Relaxed structures from a DFT study of an ordered monolayer of the thiol C11H24S (R-SH → RS* + ½ H2, R = undecyl) on bare Mo(110)

They can include metastable forms, forms that only their symmetry keeps from distorting, and reference structures, such as a clean host or a free molecule. Many lattices were held, and may come from another functional. Learned potentials proposed many of the starting structures, and made any amorphous part.

A slab (11 C, 23 H, 12 Mo and 1 S atoms), relaxed in rev-vdW-DF2 with the first 6 atoms held:
47
Lattice="0.9076 5.1342 0 -3.6304 2.5671 0 0 0 42" pbc="T T F"
Mo -1.815 1.284 1
Mo -2.723 3.851 1
Mo 0 3.851 1
Mo 0 0 3.223
Mo -0.908 2.567 3.223
Mo -1.815 5.134 3.223
Mo -2.706 3.875 5.439
Mo -0.926 6.393 5.437
Mo 0 3.851 5.456
Mo -3.621 2.583 7.576
Mo -0.919 2.554 7.576
Mo -1.82 5.135 7.754
S 0.034 3.824 9.373
H -1.022 1.849 11.208
C 0.154 3.648 11.233
H -2.485 5.768 11.411
H -1.937 3.294 11.647
H 0.152 4.672 11.643
C -0.964 2.786 11.795
C -0.739 2.478 13.279
H 0.233 1.961 13.397
H -1.038 5.814 13.358
H -2.813 2.147 13.817
H -0.64 3.426 13.843
C -1.839 1.63 13.918
C -1.573 1.32 15.391
H -0.599 0.8 15.486
H -1.876 4.661 15.487
H -1.458 2.27 15.95
C -1.757 5.609 16.048
H -2.73 6.132 15.961
C -1.479 5.295 17.519
H -2.684 3.501 17.613
H -0.506 4.773 17.606
H 0.086 2.403 18.08
H -1.359 6.244 18.079
C -2.57 4.45 18.175
C -2.308 4.133 19.648
H -1.327 3.628 19.75
H -2.575 7.453 19.701
H -0.745 1.199 20.167
H -2.221 5.079 20.221
C -3.397 3.26 20.276
C -3.143 2.942 21.75
H -2.188 2.404 21.883
H 0.594 4.88 22.173
H -3.09 3.867 22.351

A slab (11 C, 23 H, 12 Mo and 1 S atoms), relaxed in rev-vdW-DF2 with the first 6 atoms held:
47
Lattice="0.9076 5.1342 0 -3.6304 2.5671 0 0 0 42" pbc="T T F"
Mo -1.815 1.284 1
Mo -2.723 3.851 1
Mo 0 3.851 1
Mo 0 0 3.223
Mo -0.908 2.567 3.223
Mo -1.815 5.134 3.223
Mo -0.912 6.404 5.438
Mo -2.717 3.847 5.451
Mo 0.003 3.852 5.455
Mo -3.611 2.573 7.631
Mo -0.883 2.572 7.62
Mo -1.796 5.145 7.616
S -0.496 4.106 9.48
H -2.633 4.217 10.576
C -1.609 4.284 10.982
H -1.285 2.212 11.44
H -1.448 5.295 11.393
C -1.334 3.175 11.985
H -0.341 3.323 12.45
H -3.394 2.896 12.572
C -2.419 3.086 13.063
H -2.521 4.062 13.576
H -1.112 6.156 13.582
C -2.147 1.994 14.099
H -1.18 2.195 14.6
H 0.325 4.224 14.648
C -2.341 7.001 15.151
H -3.384 2.842 15.66
H -1.932 4.943 15.689
C -2.069 5.919 16.196
H -0.507 3.015 16.742
H -1.105 6.129 16.7
C 0.457 3.227 17.245
H 0.321 4.204 17.75
H -2.778 3.736 17.786
C -2.902 4.714 18.293
H -1.932 4.918 18.786
H -1.341 1.854 18.859
C -0.366 2.033 19.354
H 0.897 5.094 19.849
H -0.472 3.002 19.879
C -0.109 0.927 20.378
H -2.763 3.669 20.865
H -1.279 5.765 20.988
C -0.292 5.955 21.444
H -1.279 1.755 22.024
H -0.086 5.137 22.153

A slab (11 C, 23 H, 12 Mo and 1 S atoms), relaxed in rev-vdW-DF2 with the first 6 atoms held:
47
Lattice="0.9076 5.1342 0 -3.6304 2.5671 0 0 0 42" pbc="T T F"
Mo -1.815 1.284 1
Mo -2.723 3.851 1
Mo 0 3.851 1
Mo 0 0 3.223
Mo -0.908 2.567 3.223
Mo -1.815 5.134 3.223
Mo -1.796 1.305 5.439
Mo -0.015 3.825 5.437
Mo -2.722 3.85 5.455
Mo -1.797 5.147 7.578
Mo -2.725 7.684 7.578
Mo -0.899 2.56 7.742
S -2.821 3.918 9.378
C -3.104 4.014 11.227
H 0.119 4.881 11.217
H -0.24 2.228 11.361
H -1.842 7.058 11.642
H -2.158 4.372 11.667
C -3.547 2.677 11.796
C -0.266 0.222 13.284
H -1.077 0.966 13.41
H -0.648 3.616 13.379
H -3.028 3.198 13.836
H -2.598 5.858 13.815
C 0.218 4.035 13.928
C -0.141 4.181 15.407
H -1.421 2.438 15.518
H -0.955 4.925 15.513
H 0.255 2.13 15.976
H 0.724 4.607 15.953
C -0.563 2.871 16.07
C -0.938 3.029 17.544
H -1.758 3.769 17.636
H -1.311 6.423 17.648
H -0.543 0.979 18.108
H -0.082 3.464 18.096
C -1.362 1.718 18.205
C -1.741 1.86 19.68
H -2.143 5.277 19.731
H -2.545 2.615 19.784
H -0.878 2.26 20.25
H -0.481 4.927 20.202
C -1.288 5.676 20.308
C -1.676 5.811 21.779
H -2.503 6.53 21.908
H -1.999 4.847 22.204
H -0.827 6.175 22.382

A slab (22 C, 46 H, 28 Mo and 2 S atoms), relaxed in rev-vdW-DF2 with the first 14 atoms held:
98
Lattice="4.538 10.2683 0 -3.6304 2.5671 0 0 0 42" pbc="T T F"
Mo -1.815 1.284 1
Mo -2.723 3.851 1
Mo 0 3.851 1
Mo -0.908 6.418 1
Mo 1.815 6.418 1
Mo 0.908 8.985 1
Mo 3.63 8.985 1
Mo 0 0 3.223
Mo -0.908 2.567 3.223
Mo -1.815 5.134 3.223
Mo 0.908 5.134 3.223
Mo 0 7.701 3.223
Mo 2.723 7.701 3.223
Mo 1.815 10.268 3.223
Mo 1.835 6.436 5.431
Mo 2.709 11.554 5.379
Mo -2.725 3.853 5.496
Mo 0.004 3.855 5.464
Mo -0.929 6.397 5.461
Mo 0.911 8.973 5.453
Mo 3.633 8.993 5.476
Mo -0.948 2.538 7.592
Mo 0.928 5.154 7.586
Mo -0.016 7.709 7.62
Mo 1.811 10.299 7.612
Mo 0.912 12.829 7.591
Mo 2.728 7.713 7.665
Mo -1.83 5.133 7.806
S 0.069 3.777 9.368
S 1.322 8.766 9.416
H 0.455 11.377 10.68
H 3.27 10.346 10.988
H -1.234 6.397 11.096
C 0.255 3.65 11.224
C 1.986 8.619 11.161
H 1.557 5.356 11.346
C 3.336 9.296 11.335
H 0.215 2.569 11.444
H 2.034 7.536 11.368
H -0.63 4.138 11.667
C 1.56 4.293 11.656
H 1.218 9.071 11.81
H -2.25 1.679 12.446
H -3.035 3.233 12.755
C 3.782 9.24 12.799
H 0.326 6.916 12.988
C -3.021 2.17 13.071
H 0.175 10.751 13.135
C 1.811 4.182 13.162
H -0.499 8.453 13.269
H 3.022 9.735 13.434
H -1.825 5.683 13.462
C -0.492 7.386 13.569
H 0.981 4.658 13.72
H -0.489 2.206 14.295
C -2.637 2.076 14.548
H -1.276 3.759 14.596
H 1.97 7.442 14.817
C -1.283 2.692 14.895
H 1.899 11.279 14.855
C -0.174 7.284 15.058
H 1.16 8.984 15.109
H -3.424 2.561 15.159
H -0.171 6.219 15.363
C 1.169 7.919 15.416
H -0.98 7.763 15.646
H 1.203 2.727 16.171
C -0.946 2.58 16.382
H 0.398 4.272 16.458
H 0.035 10.553 16.625
H -0.947 1.512 16.677
C 0.396 3.205 16.759
C 1.525 7.827 16.899
H 2.853 9.528 16.904
H -1.751 3.055 16.975
H 1.537 6.763 17.21
C 2.871 8.468 17.228
H 0.73 8.307 17.502
H -0.768 5.856 18.023
C 0.722 3.103 18.249
H 2.033 4.819 18.314
H 1.747 11.17 18.41
H 0.741 2.037 18.551
C -1.575 6.322 18.618
C 3.247 8.404 18.708
H 0.903 12.7 18.654
H -0.093 3.569 18.837
H -0.341 9.913 19.035
C 0.952 11.653 19.008
H 2.448 8.876 19.312
C -1.243 6.225 20.106
H -0.268 6.686 20.335
H -1.203 5.174 20.437
C 1.332 11.633 20.487
H -2.233 1.852 20.662
H 1.624 4.168 20.717
H 1.403 10.6 20.866
H 4.209 9.591 21.097

A slab (22 C, 46 H, 28 Mo and 2 S atoms), relaxed in rev-vdW-DF2 with the first 14 atoms held:
98
Lattice="-9.076 2.5671 0 -0.9076 -5.1342 0 0 0 42" pbc="T T F"
Mo -2.723 -3.851 1
Mo -9.076 -1.284 1
Mo -6.353 -1.284 1
Mo -3.63 -1.284 1
Mo -0.908 -1.284 1
Mo -7.261 1.283 1
Mo -4.538 1.284 1
Mo -7.261 -2.567 3.223
Mo -4.538 -2.567 3.223
Mo -1.815 -2.567 3.223
Mo -8.168 0 3.223
Mo -5.446 0 3.223
Mo -2.723 0 3.223
Mo 0 0 3.223
Mo -5.433 -3.845 5.447
Mo -3.647 -1.297 5.442
Mo -0.9 -1.253 5.432
Mo -7.264 1.262 5.441
Mo -2.72 -3.847 5.453
Mo -9.075 -1.283 5.473
Mo -6.354 -1.289 5.462
Mo -7.253 -2.576 7.638
Mo -4.533 -2.568 7.608
Mo -1.815 -2.559 7.615
Mo -8.214 0.034 7.647
Mo -2.754 -0.021 7.634
Mo -5.427 0.02 7.651
Mo -9.023 2.524 7.662
S -2.327 -4.113 9.373
S -6.803 -0.988 9.405
H -3.216 -1.815 10.718
H -8.118 1.094 11.034
C -2.316 -3.715 11.193
H -8.236 -1.443 11.247
C -7.287 -0.886 11.194
H -1.276 -3.414 11.4
H -4.329 -2.969 11.478
C -3.29 -2.587 11.511
H -6.446 1.056 11.618
H -2.542 -4.648 11.735
H -6.517 -1.45 11.748
C -7.423 0.541 11.697
H -4.02 -0.097 12.396
H -1.953 -1.544 12.845
C -2.987 -1.943 12.867
H -9.617 -2.551 13.043
C -7.931 0.569 13.142
C -3.95 -0.815 13.238
H -8.912 0.059 13.192
H -4.969 -1.229 13.368
H -7.988 -2.658 13.722
H -2.997 -2.708 13.667
C -8.07 1.979 13.715
H -7.254 -0.025 13.787
H -5.547 -3.403 14.081
H -2.528 0.353 14.373
C -3.538 -0.08 14.513
C -4.513 1.022 14.923
H -1.291 -3.692 15.017
H -0.571 -1.073 15.115
H -5.513 0.579 15.097
C -8.663 2.001 15.124
H -3.439 -0.807 15.342
C -9.73 -1.725 15.697
H -8.746 -1.219 15.71
H -6.172 -1.584 15.754
H -8.024 1.398 15.8
H -4.003 -2.877 15.992
C -4.989 -3.347 16.172
C -5.997 -2.281 16.598
H -6.974 -2.763 16.798
H -2.031 -2.256 16.995
H -3.927 1.075 17.006
C -1.256 -4.274 17.101
H -1.334 0.356 17.083
H -6.82 0.227 17.422
H -4.61 -0.974 17.623
C -1.413 -2.869 17.681
H -0.425 -2.373 17.716
H -9.698 -2.314 17.779
C -5.57 -1.485 17.83
C -6.612 -0.456 18.268
H -7.566 -0.977 18.477
H -5.367 -2.18 18.668
H -3.049 -3.31 19.027
H -2.699 -0.795 18.978
C -2.042 -2.852 19.074
H -5.228 0.863 19.319
C -6.191 0.353 19.493
C -2.149 -1.452 19.678
H -6.937 1.123 19.749
H -1.449 -3.497 19.753
H -1.137 -1.016 19.767
H -6.063 -0.297 20.374
H -3.862 -1.845 20.969
C -2.837 -1.442 21.042
H -2.906 -0.424 21.456
H -2.289 -2.064 21.767

A slab (22 C, 46 H, 28 Mo and 2 S atoms), relaxed in rev-vdW-DF2 with the first 14 atoms held:
98
Lattice="-9.076 2.5671 0 -0.9076 -5.1342 0 0 0 42" pbc="T T F"
Mo -2.723 -3.851 1
Mo -9.076 -1.284 1
Mo -6.353 -1.284 1
Mo -3.63 -1.284 1
Mo -0.908 -1.284 1
Mo -7.261 1.283 1
Mo -4.538 1.284 1
Mo -7.261 -2.567 3.223
Mo -4.538 -2.567 3.223
Mo -1.815 -2.567 3.223
Mo -8.168 0 3.223
Mo -5.446 0 3.223
Mo -2.723 0 3.223
Mo 0 0 3.223
Mo -9.079 -1.303 5.444
Mo -6.335 -1.265 5.436
Mo -3.626 -1.301 5.436
Mo -2.72 -3.854 5.467
Mo -0.9 -1.29 5.461
Mo -7.262 1.294 5.457
Mo -4.533 1.277 5.472
Mo -9.968 -2.564 7.64
Mo -1.805 -2.565 7.636
Mo -7.224 -2.545 7.646
Mo -4.575 -2.539 7.636
Mo -8.153 -0.014 7.615
Mo -5.4 -0.035 7.595
Mo -2.694 -0.008 7.636
S -7.636 1.539 9.417
S -3.275 -3.562 9.468
H -5.084 -1.52 10.74
H -9.728 -1.241 10.795
H -4.216 1.106 10.909
C -4.202 -3.451 11.094
H -0.243 -1.147 11.087
C -8.296 1.829 11.131
C -4.511 -2.033 11.539
C -9.209 -1.848 11.562
H -8.174 -1.461 11.621
H -3.571 -1.462 11.668
H -3.583 -3.988 11.833
H -7.691 1.198 11.805
H -1.58 -2.271 12.59
H -6.134 -0.049 12.619
H -6.27 -2.572 12.679
H -1.835 -4.777 12.84
C -5.314 -2.037 12.845
C -0.849 -4.279 12.911
C -1.055 -2.841 13.381
C -5.604 -0.64 13.392
H -9.151 0.221 13.518
H -4.771 -2.62 13.615
H -4.649 -0.109 13.574
H -9.368 -2.273 13.687
H -2.59 -0.747 14.377
H -2.832 -3.26 14.539
H -7.4 -1.154 14.485
H -7.161 1.367 14.506
C -1.855 -2.759 14.68
C -6.428 -0.66 14.68
C -2.081 -1.331 15.171
H -1.103 -0.836 15.328
C -6.67 0.729 15.268
H -5.917 -1.292 15.432
H -1.336 -3.338 15.469
H -5.696 1.213 15.478
H -3.596 0.771 16.175
H -3.885 -1.736 16.294
H -8.5 0.258 16.325
H -9.102 -2.368 16.366
C -2.901 -1.256 16.457
C -7.517 0.72 16.54
C -3.104 0.17 16.965
H -3.025 -4.491 17.13
C -7.724 2.115 17.129
H -2.403 -1.858 17.243
H -7.645 -2.564 17.342
H -7.038 0.069 17.297
H -5.498 -2.847 17.95
H -4.918 -0.21 18.087
H -0.996 -3.493 18.24
H -0.5 -0.844 18.184
C -3.926 0.256 18.251
C -8.572 2.136 18.401
C -5.02 -3.445 18.749
H -4.029 -2.986 18.915
C -9.624 -1.598 18.997
H -3.438 -0.349 19.041
H -8.617 -1.188 19.203
H -8.126 1.461 19.156
H -5.939 1.333 19.887
C -5.85 -3.353 20.028
H -2.397 -4.535 20.094
C -1.385 -4.135 20.274
H -5.994 -2.307 20.345
H -1.494 -3.111 20.666
H -4.452 1.245 20.857
H -0.923 -4.749 21.065

A slab (11 C, 23 H, 16 Mo and 1 S atoms), relaxed in rev-vdW-DF2 with the first 8 atoms held:
51
Lattice="-5.4456 0 0 -0.9076 -5.1342 0 0 0 42" pbc="T T F"
Mo -5.446 -3.851 1
Mo -2.723 -3.851 1
Mo -3.63 -1.284 1
Mo -0.908 -1.284 1
Mo -4.538 -2.567 3.223
Mo -1.815 -2.567 3.223
Mo -2.723 0 3.223
Mo 0 0 3.223
Mo -5.467 -3.873 5.439
Mo -2.716 -3.818 5.434
Mo -3.626 -1.29 5.451
Mo -0.907 -1.284 5.478
Mo -3.629 -5.124 7.602
Mo -0.955 -5.097 7.63
Mo -4.583 -2.573 7.643
Mo -1.752 -2.611 7.686
S -3.256 -1.526 9.362
H -5.121 -4.384 10.704
H -5.45 -0.448 11.1
C -3.427 -1.193 11.183
C -4.446 -0.084 11.396
H -2.419 -0.897 11.52
H -3.707 -2.146 11.663
H -0.68 -2.741 12.274
C -5.375 -4.691 12.831
H -1.936 -3.87 12.788
C -0.907 -3.53 13.018
H -4.356 -4.353 13.106
H -4.716 -0.372 13.539
H -1.61 -0.982 13.895
C -0.859 -2.939 14.427
H -2.857 -2.105 14.444
H -5.27 -2.605 14.643
C -1.818 -1.771 14.643
H -1.075 -3.735 15.166
H -3.412 -4.356 15.49
C -1.74 -1.166 16.046
H -3.741 -0.348 16.054
H -0.704 -0.824 16.239
C -2.707 -0.002 16.25
H -1.943 -1.952 16.799
H -4.331 -2.584 17.052
C -3.551 -4.51 17.643
H -5.559 -3.719 17.613
H -2.521 -4.15 17.839
C -4.535 -3.353 17.82
H -2.845 -0.151 18.406
C -4.49 -2.721 19.209
H -5.199 -1.882 19.295
H -3.483 -2.333 19.435
H -4.743 -3.457 19.989

A slab (11 C, 23 H, 16 Mo and 1 S atoms), relaxed in rev-vdW-DF2 with the first 8 atoms held:
51
Lattice="5.4456 0 0 -1.8152 5.1342 0 0 0 42" pbc="T T F"
Mo 0.908 1.284 1
Mo 3.63 1.284 1
Mo 0 3.851 1
Mo 2.723 3.851 1
Mo 0 0 3.223
Mo 2.723 0 3.223
Mo -0.908 2.567 3.223
Mo 1.815 2.567 3.223
Mo 3.626 1.288 5.446
Mo 0.013 3.846 5.387
Mo 0.911 1.278 5.487
Mo 2.726 3.851 5.486
Mo -0.882 2.574 7.627
Mo -1.75 5.093 7.613
Mo 0.906 5.109 7.643
Mo 1.747 2.623 7.701
S 3.272 1.56 9.363
H 0.032 0.488 10.667
C 3.693 1.586 11.174
H 4.083 2.603 11.339
C 4.732 0.519 11.491
H 2.434 4.658 11.511
H 2.753 1.454 11.735
H -0.139 4.62 12.315
H 0.564 1.762 12.707
C 0.025 0.799 12.803
C -0.801 4.829 13.179
H -1.356 3.889 13.368
H 4.746 0.94 13.629
H 1.678 3.824 13.94
H 2.428 0.969 14.208
C 1.863 0.037 14.403
C 1.02 4.059 14.8
H 0.45 3.131 15.004
H 1.198 0.264 15.259
H 3.468 3.005 15.574
H 4.281 0.184 15.806
C 1.878 4.404 16.017
C 2.823 3.276 16.433
H 2.23 2.368 16.661
H 1.219 4.663 16.868
H -0.179 2.194 17.172
H -1.137 4.515 17.412
C 3.705 3.613 17.636
C -0.813 2.465 18.037
H 4.023 1.569 18.256
H 3.066 3.885 18.499
H 0.693 3.68 19.047
C 0.07 2.791 19.241
H 0.746 1.955 19.486
H -0.54 3.003 20.134

A slab (11 C, 23 H, 16 Mo and 1 S atoms), relaxed in rev-vdW-DF2 with the first 8 atoms held:
51
Lattice="3.6304 5.1342 0 -3.6304 2.5671 0 0 0 42" pbc="T T F"
Mo -1.815 1.284 1
Mo 0.908 1.284 1
Mo 0 3.851 1
Mo 2.723 3.851 1
Mo 0 0 3.223
Mo -0.908 2.567 3.223
Mo 1.815 2.567 3.223
Mo 0.908 5.134 3.223
Mo -0.009 3.86 5.409
Mo -1.806 1.277 5.457
Mo 0.91 1.288 5.472
Mo 2.719 3.845 5.475
Mo -0.927 2.589 7.629
Mo -1.788 5.107 7.586
Mo 0.876 5.139 7.636
Mo 3.627 5.135 7.648
S -1.379 1.004 9.439
H -2.263 4.015 10.493
H -0.231 7.27 11.026
C -0.537 0.627 11.08
C 0.632 1.568 11.315
H 0.281 2.616 11.261
H 2.309 5.871 11.848
H -0.414 4.777 12.132
H -1.937 2.84 12.694
C -2.315 3.88 12.661
H 2.08 3.32 12.913
C -1.167 4.849 12.944
H 0.568 1.389 13.476
H 1.395 5.532 13.84
H -0.101 3.561 14.322
C -0.5 4.594 14.296
C 0.618 5.58 14.629
H 0.22 6.613 14.599
H -1.271 4.638 15.091
H -0.466 1.122 15.508
H 1.669 4.293 16.017
C 1.273 5.327 15.987
C -1.234 1.178 16.306
H -1.63 2.212 16.268
H 0.502 5.378 16.782
H -2.306 4.421 17.147
C -0.564 0.942 17.66
H 3.462 5.043 17.7
C 0.566 1.932 17.949
H 0.169 2.962 17.889
H -1.325 1.006 18.462
C -2.399 4.282 19.306
H -1.981 3.264 19.386
H -1.576 4.996 19.473
H 0.507 1.841 20.128
